Relaxed surfaces of AsK3Te3 (P213)

Miller indices refer to the conventional cell with roughly a = 10.2 Å. A slab's termination, or an adsorbate's site, needn't be the most stable one. Unless it was free, the lattice is the bulk crystal's, which may come from another functional.

A (110) slab (8 As, 24 K and 24 Te atoms), relaxed in r2SCAN+rVV10:
56
Lattice="10.2497 0 0 0 14.4952 0 0 0 29.607" pbc="T T F"
Te 6.383 2.629 7.899
K 3.128 3.49 8.589
Te 10.004 4.366 8.648
Te 5.3 11.5 8.636
K 9.328 1.066 9.035
As 7.804 10.854 9.016
K 4.701 8.162 9.242
As 7.545 4.213 9.583
K 1.944 11.994 9.953
K 5.813 0.068 10.249
K 0.665 7.179 10.324
Te 7.82 8.552 10.287
Te 2.389 0.801 10.66
Te 8.777 12.571 10.797
Te 3.704 5.599 11.367
Te 7.686 2.742 11.81
K 0.703 3.582 11.976
K 5.876 10.889 12.022
Te 2.703 9.471 12.131
K 6.973 6.073 12.906
K 4.456 2.616 12.983
K 9.582 9.904 12.989
As 2.255 14.128 13.029
As 2.854 7.144 13.329
Te 4.753 13.661 13.694
Te 0.362 6.473 13.798
K 8.495 0.034 14.044
Te 1.495 1.551 14.63
Te 6.619 9.32 14.976
K 3.37 10.838 15.563
Te 5.487 4.399 15.809
Te 9.878 11.706 15.913
As 7.978 3.727 16.278
K 4.457 0.967 16.618
K 9.581 8.255 16.624
As 7.38 11.239 16.578
K 1.848 4.798 16.701
Te 7.828 1.4 17.476
K 5.828 7.29 17.631
K 0.751 14.478 17.585
Te 2.561 8.129 17.797
Te 8.829 5.273 18.24
Te 3.652 12.796 18.81
Te 7.513 10.07 18.947
Te 2.696 2.32 19.32
K 5.789 3.692 19.283
K 0.688 10.803 19.358
K 7.069 13.373 19.654
As 2.42 6.658 20.024
K 9.826 2.709 20.365
As 2.679 0.017 20.591
K 4.203 9.806 20.571
Te 4.879 6.505 20.959
K 8.253 7.382 21.018
Te 0.175 13.867 20.971
Te 1.259 8.242 21.708

A (111) slab (8 As, 24 K and 24 Te atoms), relaxed in r2SCAN+rVV10 with the first 21 atoms held:
56
Lattice="14.4952 0 0 7.2476 12.5532 0 0 0 26.1079" pbc="T T F"
K 13.511 3.616 10.804
K 19.103 9.893 10.804
K 10.871 11.597 10.804
Te 11.642 0.704 11.637
Te 2.036 2.119 11.637
Te 8.064 9.731 11.637
K 17.036 5.651 12.243
K 10.871 7.527 12.243
K 15.578 11.928 12.243
K 7.248 4.184 12.41
K 4.695 1.474 13.727
K 10.871 3.329 13.727
Te 13.724 5.523 13.698
K 6.177 7.751 13.727
Te 17.345 9.124 13.698
Te 12.417 10.459 13.698
K 0 0 14.011
Te 8.022 1.904 15.031
Te 4.886 4.654 15.031
Te 8.835 5.995 15.031
K 14.495 8.369 15.476
Te 3.108 0.961 7.798
Te 12.109 2.211 7.798
K 12.142 5.718 7.818
K 17.967 7.657 7.818
Te 6.526 9.382 7.798
K 13.376 11.732 7.818
K 7.248 4.184 8.542
K 0 0 9.174
Te 15.281 6.118 9.247
Te 12.153 8.814 9.247
Te 16.052 10.175 9.247
As 10.385 1.983 9.673
As 3.773 2.568 9.673
As 7.585 8.002 9.673
As 14.495 8.369 10.334
Te 6.11 1.543 10.506
Te 10.104 4.52 10.506
Te 5.529 6.49 10.506
As 14.918 4.091 15.507
As 10.579 10.141 15.507
As 17.988 10.874 15.507
As 7.248 4.184 16.102
Te 2.789 0.035 16.368
Te 13.07 2.398 16.368
Te 5.884 10.12 16.368
K 11.93 5.695 16.784
K 18.094 7.484 16.784
K 13.462 11.928 16.784
K 10.228 1.062 17.435
K 3.053 3.165 17.435
K 8.462 8.327 17.435
Te 15.258 5.625 17.622
Te 11.738 9.08 17.622
Te 16.49 10.401 17.622
K 0 0 18.271

A (211) slab (12 As, 36 K and 36 Te atoms), relaxed in r2SCAN+rVV10 with the first 44 atoms held:
84
Lattice="14.4952 0 0 0 17.753 0 0 0 30.9684" pbc="T T F"
Te 10.055 0.432 12.622
Te 11.642 14.328 12.599
K 13.424 8.439 12.734
K 8.331 12.873 12.727
K 13.511 17.351 12.785
Te 12.133 5.085 12.932
As 7.62 4.286 13.138
Te 2.036 15.661 13.071
Te 10.097 9.744 13.165
Te 5.703 2.492 13.351
Te 1.588 6.349 13.379
Te 5.169 11.003 13.61
As 0 4.286 13.783
K 7.248 17.351 14.489
K 7.248 8.439 14.589
K 0 12.873 14.603
K 2.541 1.037 14.82
K 4.695 14.357 14.827
K 4.608 5.516 14.877
As 3.251 10.204 15.23
K 10.871 2.806 15.445
K 10.871 7.123 15.445
As 10.871 10.812 15.445
K 10.871 16.106 15.445
Te 8.064 5.085 15.608
Te 13.233 9.744 15.915
Te 13.724 0.432 16.149
Te 8.022 14.328 16.2
Te 4.395 8.41 16.784
Te 2.807 12.267 16.807
K 6.177 2.522 16.919
K 1.083 6.955 16.912
K 6.264 11.434 16.969
Te 4.886 16.921 17.117
Te 2.85 3.826 17.349
Te 9.284 9.744 17.255
As 0.372 16.121 17.322
Te 12.95 14.328 17.535
Te 8.835 0.432 17.563
Te 12.417 5.085 17.794
As 7.248 16.121 17.967
K 0 11.434 18.673
K 0 2.522 18.774
K 7.248 6.955 18.788
Te 1.354 12.443 8.442
Te 13.867 8.853 9.189
Te 12.305 16.987 9.419
K 1.045 15.754 9.596
As 1.531 10.202 9.707
Te 3.617 0.326 9.915
K 12.906 12.001 10.248
K 14.449 5.694 10.369
K 7.163 0.625 10.521
K 11.939 2.439 10.656
K 3.808 3.86 10.995
As 10.503 16.106 11.033
K 3.538 13.088 11.113
K 3.696 8.514 11.664
Te 6.072 15.405 11.814
Te 0.776 2.589 11.945
Te 6.411 6.243 11.912
Te 1.201 10.842 12.273
As 4.111 17.128 12.261
K 10.234 12.687 18.518
K 11.854 17.384 19.002
K 11.824 8.36 19.187
K 3.123 14.638 19.175
As 10.514 4.105 19.263
K 3.352 10.056 19.535
As 3.113 5.006 19.649
K 3.619 1.38 19.781
Te 0.74 16.991 19.796
Te 5.555 4.507 20.442
Te 0.685 8.316 20.628
K 8.286 2.472 20.846
Te 11.676 2.411 20.927
Te 9.767 5.984 20.916
Te 12.203 11.214 21.26
K 13.682 14.303 21.286
K 13.173 5.436 21.437
Te 1.728 3.699 21.46
Te 1.848 12.247 21.63
As 0.031 10.399 22.155
K 3.206 6.541 22.505

A (211) slab (20 As, 60 K and 60 Te atoms), relaxed in r2SCAN+rVV10 with the first 44 atoms held:
140
Lattice="14.4952 0 0 0 17.753 0 0 0 39.3373" pbc="T T F"
Te 4.395 8.41 16.784
Te 2.807 12.267 16.807
K 6.177 2.522 16.919
K 1.083 6.955 16.912
K 6.264 11.434 16.969
Te 4.886 16.921 17.117
Te 2.85 3.826 17.349
Te 9.284 9.744 17.255
As 0.372 16.121 17.322
Te 12.95 14.328 17.535
Te 8.835 0.432 17.563
Te 12.417 5.085 17.794
As 7.248 16.121 17.967
K 0 11.434 18.673
K 0 2.522 18.774
K 7.248 6.955 18.788
K 11.942 8.439 19.011
K 9.788 12.873 19.004
K 11.855 17.351 19.061
As 10.499 4.286 19.414
K 3.624 1.205 19.629
As 3.624 4.894 19.629
K 3.624 10.188 19.629
K 3.624 14.641 19.629
Te 0.817 16.921 19.793
Te 5.986 3.826 20.099
Te 6.477 12.267 20.333
Te 0.774 8.41 20.384
Te 11.642 2.492 20.968
Te 10.055 6.349 20.991
K 8.331 1.037 21.096
K 13.424 14.357 21.103
K 13.511 5.516 21.153
Te 12.133 11.003 21.301
Te 2.036 3.826 21.44
As 7.62 10.204 21.506
Te 10.097 15.661 21.533
Te 5.703 8.41 21.72
Te 1.588 12.267 21.748
Te 5.169 16.921 21.979
As 0 10.204 22.152
K 7.248 5.516 22.858
K 0 1.037 22.972
K 7.248 14.357 22.958
Te 1.447 12.44 8.384
Te 13.882 8.912 9.161
K 1.142 15.835 9.356
Te 12.243 16.879 9.398
As 1.552 10.232 9.723
Te 3.767 0.365 9.803
K 12.966 12.123 10.172
K 0.011 5.725 10.297
K 7.261 0.612 10.53
K 11.898 2.374 10.525
K 3.673 13.002 11.031
K 3.852 3.739 11.073
As 10.49 16.104 11.125
Te 0.703 2.549 11.802
Te 6.135 15.374 11.75
Te 6.36 6.173 11.911
K 3.634 8.537 11.897
As 4.18 17.11 12.147
Te 1.184 10.918 12.264
K 13.345 8.519 12.647
Te 11.661 14.292 12.631
Te 10.091 0.485 12.695
Te 12.06 5.09 12.713
K 13.548 17.289 12.663
Te 2.067 15.628 12.753
K 8.446 12.952 12.975
As 7.613 4.296 13.211
Te 10.221 9.949 13.231
Te 1.485 6.202 13.429
Te 5.803 2.385 13.462
As 14.327 4.167 13.671
Te 5.324 11.067 13.665
K 7.348 8.398 14.462
K 7.272 17.226 14.462
K 2.482 1.036 14.619
K 14.492 13.04 14.608
K 4.592 5.48 14.839
K 4.598 14.338 14.769
As 3.315 10.249 15.176
K 10.823 2.888 15.265
K 10.89 7.155 15.312
K 10.889 16.117 15.409
As 10.952 10.894 15.534
Te 8.042 5.143 15.7
Te 13.275 9.719 15.974
Te 13.745 0.421 16.146
Te 8.045 14.305 16.282
K 2.545 6.94 23.052
K 4.68 2.602 23.194
K 4.59 11.416 23.206
As 3.312 16.039 23.585
K 10.894 4.282 23.798
K 10.896 8.8 23.78
K 10.894 13.033 23.787
As 10.822 16.714 23.795
Te 8.085 10.996 23.987
Te 13.172 15.69 24.358
Te 13.697 6.414 24.51
Te 8.001 2.566 24.762
Te 2.861 0.327 25.19
K 1.08 12.839 25.228
Te 4.471 14.291 25.213
K 6.291 17.369 25.221
K 6.076 8.579 25.324
Te 4.824 5.189 25.64
Te 2.694 9.607 25.578
Te 9.219 15.599 25.623
As 0.45 4.515 25.781
Te 13.157 2.606 26.066
Te 8.729 6.469 26.095
Te 12.531 11.191 26.188
As 7.183 4.392 26.491
K 10.372 0.827 26.796
K 7.404 12.844 26.781
K 0.044 17.303 27.047
K 14.355 8.514 27.123
K 11.808 5.606 27.399
K 2.974 2.842 27.491
As 10.566 10.133 27.549
K 11.807 14.361 27.605
As 2.988 10.964 27.788
K 3.465 15.984 27.968
K 3.605 7.383 28.181
Te 0.722 5.342 28.271
Te 5.481 10.609 28.535
Te 0.704 14.295 28.971
K 8.227 8.591 29.17
Te 9.708 11.979 29.191
Te 11.631 8.443 29.271
Te 12.242 17.212 29.635
K 13.744 2.547 29.708
Te 1.705 9.737 29.726
K 13.146 11.457 29.825
Te 1.894 0.451 29.99
As 0.069 16.37 30.516
K 3.309 12.51 30.706

A (110) slab (8 As, 24 K and 24 Te atoms), relaxed in r2SCAN+rVV10 with the first 28 atoms held:
56
Lattice="10.2497 0 0 0 14.4952 0 0 0 31.5131" pbc="T T F"
Te 3.687 12.907 12.4
Te 7.657 10.1 12.683
K 0.757 10.871 12.874
K 5.821 3.624 12.961
Te 2.593 2.362 13.174
K 9.493 2.553 13.945
As 2.299 6.875 13.945
K 4.429 9.888 13.945
K 6.921 13.412 13.945
As 2.826 0 14.317
Te 4.778 6.431 14.719
Te 0.347 13.721 14.761
K 8.453 7.248 15.028
Te 1.438 8.793 15.532
Te 6.562 2.079 15.981
K 3.328 3.624 16.485
Te 9.903 4.441 16.794
Te 5.472 11.645 16.752
As 7.951 10.871 17.196
K 9.554 0.984 17.568
As 7.424 3.996 17.568
K 4.368 8.318 17.568
K 1.797 11.954 17.568
Te 7.717 8.51 18.339
K 5.882 0 18.639
K 0.696 7.248 18.552
Te 2.532 0.771 18.83
Te 8.812 12.459 19.114
K 7.732 13.518 7.954
Te 6.279 10.438 8.841
Te 5.165 4.31 9.542
Te 10.076 11.751 9.622
As 7.69 3.713 9.787
K 9.345 8.485 9.973
K 4.438 1.03 10.383
As 7.612 11.719 10.64
Te 7.758 1.292 10.874
K 1.864 4.848 10.944
K 5.753 7.524 10.976
K 0.676 14.479 11.382
Te 8.666 5.322 11.639
Te 2.425 8.112 11.633
Te 7.55 2.76 19.88
Te 3.541 5.549 19.874
K 5.801 10.888 20.131
K 0.628 3.347 20.537
K 6.989 6.023 20.569
Te 2.634 9.579 20.639
As 2.488 13.648 20.873
K 9.563 9.842 21.13
K 4.22 2.386 21.54
As 2.565 7.158 21.726
Te 4.951 13.616 21.891
Te 0.04 6.561 21.971
Te 1.155 0.434 22.672
K 2.607 11.849 23.559

A (110) slab (12 As, 36 K and 36 Te atoms), relaxed in r2SCAN+rVV10 with the first 26 atoms held:
84
Lattice="10.2497 0 0 0 14.4952 0 0 0 38.7607" pbc="T T F"
K 3.328 3.624 16.485
Te 9.903 4.441 16.794
Te 5.472 11.645 16.752
As 7.951 10.871 17.196
K 9.554 0.984 17.568
As 7.424 3.996 17.568
K 4.368 8.318 17.568
K 1.797 11.954 17.568
Te 7.717 8.51 18.339
K 5.882 0 18.639
K 0.696 7.248 18.552
Te 2.532 0.771 18.83
Te 8.812 12.459 19.114
Te 3.687 5.66 19.647
Te 7.657 2.853 19.93
K 0.757 3.624 20.121
K 5.821 10.871 20.208
Te 2.593 9.609 20.421
K 4.429 2.64 21.192
K 6.921 6.165 21.192
K 9.493 9.801 21.192
As 2.299 14.123 21.192
As 2.826 7.248 21.565
Te 0.347 6.474 22.009
Te 4.778 13.679 21.966
K 8.453 0 22.275
K 7.873 13.874 7.994
Te 5.204 4.173 9.509
Te 5.709 11.695 9.488
Te 9.928 11.732 9.562
As 7.755 3.694 9.778
K 9.557 8.421 10.087
K 4.622 0.714 10.328
Te 7.896 1.334 10.959
K 1.932 4.801 11.03
As 7.745 12.029 11.041
K 5.74 7.365 11.052
K 0.757 14.394 11.426
Te 8.689 5.357 11.607
Te 2.445 8.124 11.613
Te 7.722 9.905 12.62
Te 3.715 12.985 12.666
K 5.845 3.604 12.916
K 0.802 10.893 12.901
Te 2.627 2.3 13.183
K 9.487 2.658 13.889
As 2.272 6.901 13.943
K 4.498 9.886 13.885
K 6.987 13.379 14.083
As 2.758 0.038 14.54
Te 4.775 6.441 14.603
Te 0.256 13.74 14.796
K 8.468 7.296 15.026
Te 1.463 8.801 15.558
Te 6.565 2.092 15.962
Te 1.44 1.532 22.799
Te 6.588 9.318 23.202
K 3.343 10.823 23.735
Te 5.381 4.379 23.964
As 7.883 3.585 24.221
Te 9.9 11.678 24.158
K 1.862 4.74 24.678
As 7.397 11.218 24.817
K 4.362 0.965 24.872
K 9.623 8.233 24.876
Te 7.752 1.324 25.578
K 0.72 0.02 25.844
K 5.926 7.226 25.86
Te 8.84 5.134 26.095
Te 2.597 8.214 26.14
Te 7.57 9.995 27.148
Te 3.564 12.763 27.153
K 5.882 3.725 27.335
As 2.62 6.09 27.719
K 0.615 10.754 27.709
K 7.057 13.318 27.731
Te 2.771 2.29 27.802
K 9.747 2.91 28.432
K 4.433 9.698 28.674
As 2.631 14.425 28.983
Te 4.803 6.387 29.198
Te 0.584 6.424 29.272
Te 0.079 13.946 29.252
K 2.748 4.245 30.767

A (320) slab (16 As, 48 K and 48 Te atoms), relaxed in r2SCAN+rVV10 with the first 46 atoms held:
112
Lattice="10.2497 0 0 0 36.9558 0 0 0 28.4177" pbc="T T F"
Te 1.438 36.027 11.805
K 9.493 7.478 11.867
Te 0.347 4.056 12.015
Te 7.657 15.127 12.109
Te 9.903 31.512 12.189
K 9.554 27.971 12.27
K 0.757 15.845 12.448
Te 3.687 17.935 12.382
As 2.299 11.716 12.714
As 7.424 30.925 12.861
K 5.882 26.796 13.127
Te 8.812 24.707 13.193
K 4.429 14.67 13.305
Te 4.778 11.129 13.386
Te 2.532 27.515 13.466
Te 5.472 1.63 13.56
K 4.368 35.163 13.708
As 7.951 0.784 13.844
Te 6.562 6.614 13.77
K 8.453 11.869 13.849
Te 2.593 21.656 13.916
K 6.921 18.127 13.996
K 5.821 22.935 13.955
K 1.797 1.773 14.421
K 0.696 33.92 14.463
Te 7.717 35.199 14.502
K 3.328 8.03 14.568
Te 1.438 13.285 14.647
As 2.826 19.116 14.574
K 9.493 21.692 14.71
Te 0.347 18.269 14.858
Te 9.903 8.77 15.031
Te 7.657 29.34 14.952
K 9.554 5.229 15.113
Te 3.687 32.148 15.225
K 0.757 30.059 15.291
As 2.299 25.93 15.557
As 7.424 8.183 15.703
Te 8.812 1.965 16.035
K 5.882 4.054 15.97
K 4.429 28.884 16.148
Te 4.778 25.343 16.229
Te 2.532 4.773 16.308
Te 5.472 15.844 16.403
K 4.368 12.421 16.551
Te 6.562 20.828 16.613
Te 2.578 36.132 7.789
K 4.581 6.585 7.895
Te 5.306 9.963 7.924
As 7.782 9.201 8.144
Te 6.479 15.57 8.185
K 0.637 5.419 8.809
Te 7.739 6.67 8.967
K 9.384 13.896 9.13
K 3.292 16.474 9.174
K 1.955 10.241 9.308
Te 10.1 17.192 9.335
Te 3.522 3.625 9.405
K 0.754 1.361 9.561
As 2.4 34.513 9.783
K 5.871 12.713 10.101
As 7.596 16.903 10.114
Te 8.779 10.53 10.207
K 4.504 0.314 10.338
Te 4.846 33.909 10.536
Te 2.45 13.331 10.641
K 4.605 20.926 10.79
Te 5.361 24.235 10.764
Te 2.657 7.335 10.942
Te 6.591 29.413 10.967
K 8.377 34.24 11.014
K 5.845 8.75 11.147
As 7.836 23.473 11.051
K 6.555 4.145 11.362
K 0.635 19.704 11.578
As 2.832 4.798 11.651
Te 7.753 20.918 11.765
K 3.479 30.896 11.76
K 1.974 24.508 12.16
K 7.099 32.347 16.258
K 8.604 25.959 16.657
Te 2.628 35.937 16.652
K 5.76 0.195 16.839
As 7.957 15.102 16.767
K 1.43 15.754 17.055
K 0.72 11.15 17.271
K 3.252 22.615 17.403
As 2.712 33.382 17.367
Te 7.782 12.564 17.476
Te 1.466 27.442 17.451
K 9.729 35.929 17.628
Te 0.236 32.62 17.653
Te 7.574 6.569 17.776
Te 9.971 22.946 17.882
K 9.629 19.585 18.079
Te 3.654 9.37 18.211
As 2.471 2.996 18.304
K 0.746 7.186 18.317
As 7.525 22.342 18.635
K 5.879 18.538 18.856
Te 8.647 16.274 19.013
Te 4.975 2.707 19.083
K 7.08 9.658 19.11
K 8.417 3.426 19.244
K 4.259 6.003 19.288
Te 2.614 13.229 19.451
K 5.761 14.481 19.608
Te 1.355 4.329 20.232
As 2.657 10.698 20.274
Te 0.181 9.936 20.494
K 9.706 13.314 20.523
Te 7.703 20.723 20.629

A (201) slab (12 As, 36 K and 36 Te atoms), relaxed in r2SCAN+rVV10 with the first 48 atoms held:
84
Lattice="10.2497 0 0 0 22.919 0 0 0 31.3662" pbc="T T F"
K 4.368 19.351 11.907
Te 8.812 0.849 12.063
Te 0.347 9.837 12.119
Te 6.562 12.929 12.374
K 3.328 14.555 12.364
Te 9.903 15.427 12.399
K 4.429 5.942 12.556
Te 7.717 19.776 12.578
K 0.696 18.646 13.179
As 7.424 15.251 13.273
As 2.299 3.084 13.509
K 5.821 22.608 13.604
K 9.554 12.393 14.226
Te 2.593 21.478 14.205
Te 4.778 2.908 14.384
K 8.453 3.78 14.419
Te 1.438 5.406 14.409
Te 5.472 8.498 14.664
Te 3.687 17.486 14.719
K 9.493 21.903 14.876
As 7.951 7.904 15.33
K 1.797 9.049 15.341
Te 2.532 12.59 15.491
K 5.882 11.798 15.553
K 0.757 15.705 15.813
Te 7.657 14.913 15.876
K 6.921 18.454 16.026
As 2.826 19.599 16.036
K 4.368 5.6 16.49
Te 8.812 10.017 16.647
Te 0.347 19.005 16.703
K 3.328 0.803 16.948
Te 9.903 1.676 16.982
Te 6.562 22.097 16.957
K 4.429 15.11 17.14
Te 7.717 6.025 17.161
K 0.696 4.895 17.762
As 7.424 1.499 17.857
As 2.299 12.252 18.093
K 5.821 8.856 18.188
Te 2.593 7.727 18.789
K 9.554 21.56 18.81
Te 4.778 12.075 18.968
K 8.453 12.948 19.002
Te 1.438 14.573 18.993
Te 5.472 17.665 19.247
Te 3.687 3.735 19.303
K 9.493 8.152 19.46
Te 6.52 4.323 7.807
Te 10.069 6.367 7.951
K 3.373 5.698 8.195
K 1.099 9.535 8.486
As 7.605 6.392 8.909
K 9.442 3.289 9.418
Te 2.506 12.415 9.68
Te 5.29 22.213 10.199
Te 3.839 8.524 10.252
K 9.394 12.848 10.332
K 5.901 2.668 10.833
As 7.787 21.67 10.768
Te 2.488 3.512 10.9
K 1.945 0.186 11.26
K 0.785 6.598 11.28
Te 7.751 5.702 11.486
As 2.813 10.607 11.52
K 7.028 9.174 11.585
As 7.938 16.896 19.846
K 1.903 18.329 19.781
Te 2.626 21.801 19.88
K 7.07 4.398 20.106
K 5.91 20.905 20.086
Te 7.613 1.071 20.466
K 0.776 1.916 20.533
As 2.663 5.833 20.598
K 4.269 14.655 21.034
Te 8.964 18.979 21.115
Te 0.165 5.29 21.167
Te 7.631 15.088 21.687
K 4.318 1.295 21.949
As 2.48 21.111 22.458
K 6.224 17.968 22.88
K 8.498 21.805 23.171
Te 4.944 21.136 23.415
Te 1.395 0.261 23.559

A (301) slab (16 As, 48 K and 48 Te atoms), relaxed in r2SCAN+rVV10 with the first 62 atoms held:
112
Lattice="10.2497 0 0 0 32.4123 0 0 0 32.2607" pbc="T T F"
K 4.429 7.223 12.519
K 9.493 23.351 12.558
Te 8.812 2.111 12.751
Te 3.687 18.957 13.028
K 4.368 30.129 13.221
K 9.554 13.845 13.259
Te 7.717 30.645 13.825
As 2.299 4.529 13.866
As 2.826 21.235 14.033
Te 5.472 10.051 14.243
K 6.921 20.099 14.184
Te 9.903 26.314 14.262
K 5.821 1.181 14.44
Te 1.438 6.954 14.429
K 0.757 17.348 14.362
K 3.328 25.446 14.351
Te 2.532 14.219 14.483
Te 7.657 16.573 14.536
Te 6.562 23.838 14.591
K 0.696 29.611 14.579
K 8.453 5.346 14.668
K 5.882 13.444 14.657
Te 4.778 4.478 14.757
K 1.797 10.692 14.836
Te 0.347 20.741 14.776
As 7.951 9.557 14.987
Te 2.593 0.147 15.195
As 7.424 26.263 15.153
K 9.493 0.663 15.799
K 4.429 16.947 15.76
Te 8.812 11.835 15.992
Te 3.687 28.681 16.269
K 4.368 7.44 16.462
K 9.554 23.569 16.501
Te 7.717 7.956 17.066
As 2.299 14.252 17.107
As 2.826 30.958 17.274
K 6.921 29.823 17.425
Te 9.903 3.626 17.504
Te 5.472 19.774 17.485
K 3.328 2.757 17.593
K 0.757 27.072 17.604
K 5.821 10.904 17.681
Te 1.438 16.678 17.67
Te 2.532 23.943 17.725
Te 6.562 1.149 17.832
K 0.696 6.922 17.821
Te 7.657 26.296 17.777
K 8.453 15.07 17.909
K 5.882 23.168 17.898
Te 4.778 14.201 17.998
Te 0.347 30.465 18.017
K 1.797 20.416 18.077
As 7.951 19.281 18.228
As 7.424 3.574 18.395
Te 2.593 9.871 18.436
K 9.493 10.387 19.04
K 4.429 26.67 19.001
Te 8.812 21.559 19.233
Te 3.687 5.992 19.51
K 9.554 0.88 19.742
K 4.368 17.164 19.703
Te 10.061 6.996 7.905
K 1.046 10.231 7.91
Te 6.506 4.953 8.048
K 3.357 6.377 8.239
Te 2.541 13.237 8.653
As 7.594 7.161 8.834
K 9.443 13.922 9.254
K 9.43 4.176 9.802
Te 3.752 9.46 9.886
As 2.715 11.733 10.757
K 6.952 10.327 11.042
Te 5.287 0.312 11.126
Te 9.956 16.7 11.08
K 1.096 19.88 11.138
Te 2.471 4.606 11.225
K 0.746 7.774 11.171
K 3.341 15.537 11.244
K 5.89 3.746 11.276
Te 0.194 11.144 11.323
Te 6.607 14.158 11.276
Te 7.729 6.861 11.486
As 7.785 32.265 11.766
As 7.454 16.559 11.915
K 1.948 1.354 12.049
Te 2.589 22.842 11.989
K 7.072 6.749 20.212
Te 7.714 17.673 20.272
As 2.329 23.957 20.345
As 2.66 8.25 20.495
Te 2.604 1.242 20.775
Te 5.319 29.372 20.937
Te 7.595 3.497 21.035
K 0.765 4.357 20.985
K 8.466 24.978 21.017
Te 1.482 26.358 20.985
K 5.871 0.329 21.09
Te 0.162 7.791 21.134
K 6.221 20.635 21.123
Te 4.832 23.816 21.18
K 1.827 30.188 21.218
As 7.84 28.782 21.503
Te 8.877 31.055 22.375
K 4.305 3.927 22.458
K 4.319 26.593 23.007
As 2.469 0.942 23.427
Te 7.666 27.279 23.608
K 8.482 1.726 24.021
Te 1.382 3.15 24.213
Te 4.936 1.107 24.356
K 6.171 30.285 24.351

A (111) slab (8 As, 24 K and 24 Te atoms), relaxed in r2SCAN+rVV10 with the first 21 atoms held:
56
Lattice="14.4952 0 0 7.2476 12.5532 0 0 0 27.2276" pbc="T T F"
As 0 0 11.469
Te 13.233 5.856 11.66
Te 17.302 8.532 11.66
Te 12.95 10.718 11.66
K 4.608 1.524 12.091
K 10.871 3.228 12.091
K 6.264 7.801 12.091
Te 8.064 1.362 12.924
Te 4.395 4.888 12.924
Te 9.284 6.303 12.924
K 15.578 3.559 13.53
K 9.788 9.836 13.53
K 18.119 11.712 13.53
K 14.495 8.369 13.698
Te 2.85 0.755 14.985
Te 12.417 2.09 14.985
K 11.942 5.658 15.014
K 18.119 7.513 15.014
Te 6.477 9.708 14.985
K 13.424 11.935 15.014
K 7.248 4.184 15.298
K 0 0 7.899
Te 6.601 1.135 9.006
Te 10.212 5.149 9.006
Te 4.93 6.269 9.006
K 13.277 3.648 9.174
K 19.193 9.675 9.174
K 11.015 11.784 9.174
K 14.495 8.369 9.724
Te 12.164 0.437 10.3
Te 1.544 1.8 10.3
Te 8.034 10.316 10.3
K 7.248 4.184 10.589
As 17.669 6.011 10.872
As 10.867 6.799 10.872
As 14.95 12.296 10.872
Te 15.251 6.073 16.454
Te 12.129 8.862 16.454
Te 16.106 10.171 16.454
K 0 0 16.76
As 10.567 1.641 16.761
As 3.385 2.581 16.761
As 7.79 8.331 16.761
As 14.495 8.369 17.487
Te 5.778 2.004 17.587
Te 9.87 4.002 17.587
Te 6.094 6.547 17.587
K 13.342 3.574 18.17
K 19.224 9.767 18.17
K 10.92 11.765 18.17
K 8.389 0.352 18.825
K 3.358 5.112 18.825
K 9.996 7.089 18.825
Te 11.768 0.612 18.854
Te 1.894 2.056 18.854
Te 8.081 9.885 18.854

A (221) slab (12 As, 36 K and 36 Te atoms), relaxed in r2SCAN+rVV10 with the first 35 atoms held:
84
Lattice="14.4952 0 0 7.2476 21.7429 0 0 0 27.4415" pbc="T T F"
K 3.624 2.192 11.519
Te 17.345 12.679 11.56
K 7.248 7.576 11.666
As 14.495 20.659 11.799
Te 11.642 4.016 11.869
K 11.855 0.552 11.982
K 6.177 11.365 11.962
Te 13.724 9.214 12.54
Te 20.198 18.945 12.482
Te 0.817 0.623 12.828
K 8.331 2.902 12.813
As 18.119 14.868 12.805
As 10.499 14.247 12.981
Te 10.055 16.842 13.077
K 10.871 7.11 13.165
K 14.495 12.436 13.476
K 4.695 5.326 13.67
Te 8.835 10.031 13.695
K 13.511 16.255 13.691
Te 5.986 14.267 13.805
K 10.871 20.41 14.011
Te 4.886 8.741 14.06
K 14.495 3.985 14.345
K 17.036 18.605 14.521
Te 5.169 1.885 14.613
As 14.868 8.207 14.689
Te 8.022 6.095 14.808
K 18.119 11.855 14.935
Te 16.531 15.041 14.9
Te 10.097 0.6 14.977
K 7.248 17.239 15.082
As 7.248 8.58 15.216
Te 11.642 13.68 15.285
K 11.855 10.216 15.399
K 20.672 21.029 15.378
Te 11.745 4.198 7.804
Te 3.074 3.143 8.19
K 14.45 19.867 8.308
K 6.45 2.327 8.406
Te 21.228 20.962 9.107
As 3.672 5.274 9.491
K 14.383 2.66 9.683
As 10.211 4.77 9.745
Te 10.112 7.484 9.811
K 18.266 19.371 9.766
K 13.383 6.434 9.912
Te 8.798 0.365 10.219
K 11.968 17.362 10.358
Te 5.994 4.697 10.629
Te 12.176 20.815 10.567
K 11.067 10.594 10.839
Te 12.294 13.934 11.138
K 7.233 16.257 11.207
Te 15.282 18.188 11.202
As 7.757 20.216 11.343
Te 1.9 5.389 11.489
K 16.946 8.794 11.552
K 8.35 13.002 15.836
Te 13.629 18.783 15.877
Te 13.117 6.887 15.956
As 10.598 2.813 16.223
Te 15.267 10.375 16.252
As 3.283 1.931 16.409
Te 2.66 4.465 16.589
K 7.231 0.2 16.898
K 10.867 16.674 16.891
K 2.765 7.704 16.955
Te 12.998 2.561 17.196
Te 8.946 19.57 17.192
K 6.079 4.074 17.254
K 14.388 13.638 17.39
Te 19.406 18.714 17.457
K 10.486 5.736 17.604
K 18.581 15.587 17.796
As 15.101 17.763 17.876
Te 7.631 15.58 18.085
Te 9.065 2.822 18.368
As 7.202 18.135 18.576
K 18.144 21.72 18.609
K 1.085 0.968 18.737
Te 4.448 1.415 18.691
K 12.076 19.604 19.107
Te 13.419 16.269 19.213
Te 15.46 19.745 19.477
